Relaxed crystal structures

Sm2HgO4 (C2/m), relaxed in HSE06:
{"group": "C2/m", "cell": {"a": 13.756, "b": 3.742, "c": 10.155, "beta": 121.32}, "sites": [["Sm", "4i", 0.1194, 0, 0.4602], ["Sm", "4i", 0.3418, 0, 0.2005], ["Hg", "4i", 0.3837, 0, 0.8367], ["O", "4i", 0.0804, 0, 0.6538], ["O", "4i", 0.2703, 0, 0.3881], ["O", "4i", 0.2965, 0, 0.9416], ["O", "4i", 0.4627, 0, 0.721]]}
